Relaxed structures from a DFT study of gaseous AlH2Me; name: dihydrido(methyl)aluminium

They can include metastable forms and fragments. An ion may have rearranged or come apart. Learned potentials proposed many of the starting structures.

The neutral form of AlH2Me (1 Al, 1 C and 5 H atoms, singlet), relaxed in ωB97X-D3(BJ):
7
pbc="F F F"
Al -1.018 -0.267 0.084
H -1.846 -0.66 -1.212
H -1.762 -0.238 1.486
C 0.869 0.203 -0.06
H 1.383 -0.38 -0.829
H 0.965 1.257 -0.353
H 1.409 0.085 0.884

The cation of AlH2Me (1 Al, 1 C and 5 H atoms, charge +1, doublet), relaxed in ωB97X-D3(BJ):
7
pbc="F F F"
Al -1.12 -0.549 0.139
H -1.31 -1.268 -1.229
H -1.588 -0.155 1.567
C 0.907 0.438 -0.122
H 1.217 0.141 -1.119
H 0.531 1.452 0.027
H 1.362 -0.06 0.736

The anion of AlH2Me (1 Al, 1 C and 5 H atoms, charge -1, doublet), relaxed in ωB97X-D3(BJ):
7
pbc="F F F"
Al -0.967 -0.649 0.161
H -1.837 -0.525 -1.223
H -1.771 0.029 1.42
C 0.872 0.161 -0.056
H 1.428 -0.304 -0.88
H 0.799 1.236 -0.275
H 1.475 0.052 0.853
